Relaxed structures: Immm K2PtS2(001) on Fm-3m NaF(100)

2 cells of K2PtS2(001) on 5 of NaF(100), with [100] along [01-3]; the film is strained by +1.8% and −0.4% in the plane and −0.4% along its normal. The learned potential PET-MAD placed the film on the substrate, for up to three pairs of terminations. DFT then relaxed up to 6 Å on each side of the interface, with the rest of the substrate held and the rest of the film rigid, and the same atoms of each slab alone.

The interface (40 F, 20 K, 40 Na, 10 Pt and 20 S atoms), relaxed in r2SCAN+rVV10:
130
Lattice="3.2144 6.4288 0 -6.4288 3.2144 0 0 0 53.76" pbc="T T F"
F -6.427 3.213 6.832
F -3.212 3.213 6.832
F 0.002 3.213 6.832
F -3.212 6.427 6.832
F 0.002 6.427 6.832
Na -1.607 1.605 6.869
Na -4.821 4.819 6.869
Na -1.607 4.819 6.869
Na 1.608 4.819 6.869
Na -1.607 8.033 6.869
F -1.6 1.611 9.149
Na -6.423 3.217 9.143
Na -3.209 3.217 9.143
Na 0.006 3.217 9.143
F -4.814 4.825 9.149
F -1.6 4.825 9.149
F 1.615 4.825 9.149
Na -3.209 6.432 9.143
Na 0.006 6.432 9.143
F -1.6 8.04 9.149
F 0 0 11.437
Na -1.607 1.607 11.437
F -3.214 3.214 11.437
F 0 3.214 11.437
Na -4.822 4.822 11.437
Na -1.607 4.822 11.437
Na 1.607 4.822 11.437
F -3.214 6.429 11.437
F 0 6.429 11.437
Na -1.607 8.036 11.437
Na 0 0 13.71
F -1.607 1.607 13.71
Na -3.214 3.214 13.71
Na 0 3.214 13.71
F -4.822 4.822 13.71
F -1.607 4.822 13.71
F 1.607 4.822 13.71
Na -3.214 6.429 13.71
Na 0 6.429 13.71
F -1.607 8.036 13.71
F 0 0 15.983
Na -1.607 1.607 15.983
F -3.214 3.214 15.983
F 0 3.214 15.983
Na -4.822 4.822 15.983
Na -1.607 4.822 15.983
Na 1.607 4.822 15.983
F -3.214 6.429 15.983
F 0 6.429 15.983
Na -1.607 8.036 15.983
F -1.607 1.612 18.277
Na -3.212 3.218 18.281
Na 0.002 3.212 18.282
F -4.819 4.823 18.267
F -1.604 4.819 18.278
F 1.601 4.822 18.277
Na -3.211 6.437 18.262
Na 0 6.431 18.279
F -1.598 8.038 18.276
Na -3.215 9.638 18.263
Na -4.816 4.824 20.547
F -3.217 6.443 20.521
F -3.204 9.636 20.52
Na -1.63 1.613 20.569
F -3.222 3.23 20.602
F 0.016 3.204 20.601
Na -1.581 4.82 20.572
Na 1.58 4.837 20.59
F 0.003 6.431 20.592
Na -1.574 8.027 20.59
Na -0.038 0.068 22.696
Na -3.158 6.377 22.699
F -1.594 1.592 22.819
F -1.609 4.845 22.821
Na -0.052 3.277 22.95
F -4.814 4.828 22.9
Na -3.149 3.156 22.967
F 1.707 4.786 22.97
F -1.69 8.083 22.964
Na 0.006 6.433 23.312
K -3.188 8.092 25.262
K -4.781 4.887 25.422
S -3.742 2.352 26.744
Pt -1.568 3.277 26.737
Pt 0.04 6.491 26.731
S -1.001 0.979 26.763
S 0.605 4.201 26.771
S -2.133 5.576 26.764
K -3.173 8.101 28.62
K -4.779 4.884 28.653
K -2.364 1.677 29.615
K -0.761 4.888 29.621
S 0.271 2.365 31.447
Pt -5.579 3.282 31.444
S -3.393 4.201 31.446
S 1.878 5.579 31.447
Pt -3.972 6.496 31.444
S -1.786 7.415 31.446
K -2.366 1.675 33.226
K -0.759 4.89 33.226
K -4.777 4.89 34.302
K -3.17 8.105 34.302
S -0.983 0.986 36.083
S -3.747 2.365 36.083
Pt -1.561 3.282 36.081
S 0.625 4.201 36.083
S -2.14 5.579 36.083
Pt 0.046 6.496 36.081
K -4.777 4.89 37.863
K -3.17 8.104 37.863
K -2.366 1.676 38.939
K -0.759 4.89 38.939
S 0.271 2.365 40.72
Pt -5.579 3.282 40.718
S -3.393 4.201 40.719
S 1.878 5.579 40.72
Pt -3.972 6.496 40.718
S -1.786 7.415 40.719
K -2.368 1.673 42.531
K -0.76 4.888 42.531
K -4.785 4.89 43.521
K -3.178 8.105 43.521
S -0.988 0.986 45.414
S -3.741 2.363 45.405
Pt -1.561 3.281 45.415
S 0.619 4.201 45.414
S -2.134 5.577 45.405
Pt 0.046 6.496 45.415
K -4.769 4.891 46.904
K -3.162 8.105 46.904

The strained slab of Immm K2PtS2(001) alone (20 K, 10 Pt and 20 S atoms), relaxed in r2SCAN+rVV10:
50
Lattice="3.2144 6.4288 0 -6.4288 3.2144 0 0 0 35.84" pbc="T T F"
K -4.77 4.895 7.101
K -3.162 8.109 7.099
S -0.983 0.992 8.586
S -3.738 2.369 8.589
Pt -1.557 3.287 8.572
S 0.624 4.207 8.586
S -2.13 5.583 8.589
Pt 0.05 6.502 8.572
K -4.773 4.895 10.46
K -3.165 8.109 10.461
K -2.36 1.68 11.435
K -0.753 4.895 11.435
S 0.276 2.37 13.274
Pt -5.573 3.287 13.272
S -3.388 4.206 13.274
S 1.884 5.585 13.274
Pt -3.966 6.502 13.272
S -1.781 7.421 13.274
K -2.361 1.681 15.054
K -0.753 4.895 15.054
K -4.771 4.896 16.13
K -3.164 8.11 16.13
S -0.977 0.992 17.91
S -3.741 2.37 17.911
Pt -1.555 3.287 17.909
S 0.63 4.206 17.91
S -2.134 5.585 17.911
Pt 0.052 6.502 17.909
K -4.771 4.895 19.691
K -3.164 8.11 19.691
K -2.36 1.681 20.767
K -0.753 4.896 20.767
S 0.276 2.37 22.548
Pt -5.573 3.287 22.545
S -3.388 4.206 22.547
S 1.884 5.585 22.548
Pt -3.966 6.502 22.545
S -1.781 7.421 22.547
K -2.362 1.679 24.358
K -0.755 4.893 24.358
K -4.779 4.896 25.349
K -3.172 8.11 25.349
S -0.982 0.992 27.241
S -3.735 2.368 27.233
Pt -1.555 3.287 27.243
S 0.625 4.206 27.241
S -2.128 5.583 27.233
Pt 0.052 6.501 27.243
K -4.763 4.896 28.732
K -3.156 8.11 28.732
